Relaxed surfaces of Dy3Zn2Au4 (Pnma)

Miller indices refer to the conventional cell with roughly a = 21.0 Å, b = 4.5 Å, c = 7.8 Å. A slab's termination, or an adsorbate's site, needn't be the most stable one. Unless it was free, the lattice is the bulk crystal's, which may come from another functional.

A (410) slab (64 Au, 48 Dy and 32 Zn atoms), relaxed in r2SCAN+rVV10:
144
Lattice="7.8921 0 0 0 27.1576 0 0 0 29.6814" pbc="T T F"
Au 1 11.323 7.957
Au 2.946 24.901 7.957
Zn 3.405 12.018 8.135
Zn 0.541 25.596 8.135
Dy 2.12 8.576 8.511
Dy 1.826 22.155 8.511
Dy 6.276 12.373 9.013
Dy 5.562 25.952 9.013
Au 3.016 5.791 9.106
Au 0.93 19.37 9.106
Zn 0.45 6.083 9.209
Zn 3.496 19.662 9.209
Au 7.125 9.566 9.269
Au 4.714 23.145 9.269
Dy 1.616 2.939 9.646
Au 4.418 10.039 9.561
Dy 2.33 16.518 9.646
Au 7.42 23.618 9.561
Au 0.438 0.309 9.858
Au 3.508 13.888 9.858
Au 3.292 0.511 10.035
Au 0.654 14.09 10.035
Dy 5.57 7.053 10.079
Dy 6.268 20.632 10.079
Zn 4.567 4.141 10.363
Zn 7.271 17.72 10.363
Au 7.118 4.392 10.706
Dy 1.61 11.176 10.726
Au 4.72 17.971 10.706
Dy 2.336 24.755 10.726
Au 0.842 8.227 11.04
Au 3.104 21.806 11.04
Dy 6.056 1.588 11.16
Dy 5.782 15.167 11.16
Zn 3.32 8.687 11.431
Zn 0.626 22.266 11.431
Zn 4.534 12.12 11.451
Zn 7.304 25.699 11.451
Dy 2.175 5.628 11.843
Au 7.048 12.581 11.846
Dy 1.771 19.207 11.843
Au 4.79 26.16 11.846
Au 3.236 2.75 12.172
Dy 6.242 9.622 12.241
Au 0.711 16.328 12.172
Dy 5.596 23.201 12.241
Zn 0.596 3.078 12.507
Zn 3.35 16.657 12.507
Au 7.194 6.712 12.698
Au 4.644 20.291 12.698
Dy 1.695 0.185 12.832
Dy 2.251 13.763 12.832
Au 4.496 7.039 12.969
Au 7.342 20.617 12.969
Au 3.401 10.801 13.287
Au 0.545 24.38 13.287
Dy 5.659 4.124 13.447
Dy 6.18 17.703 13.447
Au 0.698 11.171 13.606
Au 3.248 24.75 13.606
Zn 4.562 1.146 13.806
Zn 7.276 14.725 13.806
Dy 1.634 8.255 14.028
Dy 2.312 21.834 14.028
Au 7.16 1.459 14.063
Au 4.678 15.037 14.063
Au 0.853 5.284 14.47
Au 3.093 18.863 14.47
Dy 5.699 12.185 14.557
Dy 6.139 25.764 14.557
Zn 4.543 9.109 14.824
Zn 7.295 22.688 14.824
Zn 3.349 5.767 14.858
Zn 0.597 19.345 14.858
Dy 2.193 2.69 15.125
Dy 1.753 16.269 15.125
Au 7.039 9.592 15.212
Au 4.799 23.17 15.212
Au 0.732 13.417 15.619
Au 3.214 26.996 15.619
Dy 6.258 6.621 15.654
Dy 5.58 20.199 15.654
Zn 0.616 0.151 15.875
Zn 3.33 13.73 15.875
Au 7.194 3.705 16.075
Au 4.644 17.284 16.075
Dy 2.234 10.752 16.234
Dy 1.712 24.331 16.234
Au 4.491 4.075 16.394
Au 7.347 17.654 16.394
Au 3.396 7.837 16.712
Au 0.55 21.416 16.712
Dy 5.641 1.113 16.85
Dy 6.198 14.691 16.85
Au 0.698 8.164 16.983
Au 3.248 21.742 16.983
Zn 7.296 11.798 17.175
Zn 4.542 25.376 17.175
Dy 1.65 5.254 17.441
Dy 2.296 18.833 17.441
Au 4.657 12.126 17.509
Au 7.182 25.705 17.509
Au 0.844 2.295 17.835
Dy 5.717 9.248 17.838
Au 3.102 15.873 17.835
Dy 6.121 22.827 17.838
Zn 3.358 2.756 18.23
Zn 0.588 16.335 18.23
Zn 4.572 6.188 18.25
Zn 7.266 19.767 18.25
Dy 1.836 13.288 18.522
Dy 2.11 26.867 18.522
Au 7.05 6.648 18.642
Au 4.788 20.227 18.642
Dy 6.282 3.7 18.955
Au 0.774 10.484 18.975
Dy 5.556 17.279 18.955
Au 3.172 24.063 18.975
Zn 3.325 10.734 19.318
Zn 0.621 24.313 19.318
Au 7.238 0.786 19.646
Dy 2.322 7.823 19.603
Au 4.6 14.365 19.646
Dy 1.624 21.401 19.603
Au 4.384 0.988 19.823
Au 7.454 14.567 19.823
Dy 6.276 11.937 20.035
Dy 5.562 25.515 20.035
Au 3.474 4.837 20.121
Au 0.472 18.416 20.121
Au 0.767 5.31 20.413
Au 3.179 18.889 20.413
Zn 7.442 8.793 20.473
Zn 4.396 22.371 20.473
Au 4.876 9.085 20.576
Au 6.962 22.664 20.576
Dy 1.616 2.503 20.668
Dy 2.33 16.082 20.668
Dy 5.772 6.3 21.17
Dy 6.066 19.879 21.17
Zn 4.487 2.858 21.546
Zn 7.351 16.437 21.546
Au 6.892 3.553 21.724
Au 4.946 17.132 21.724
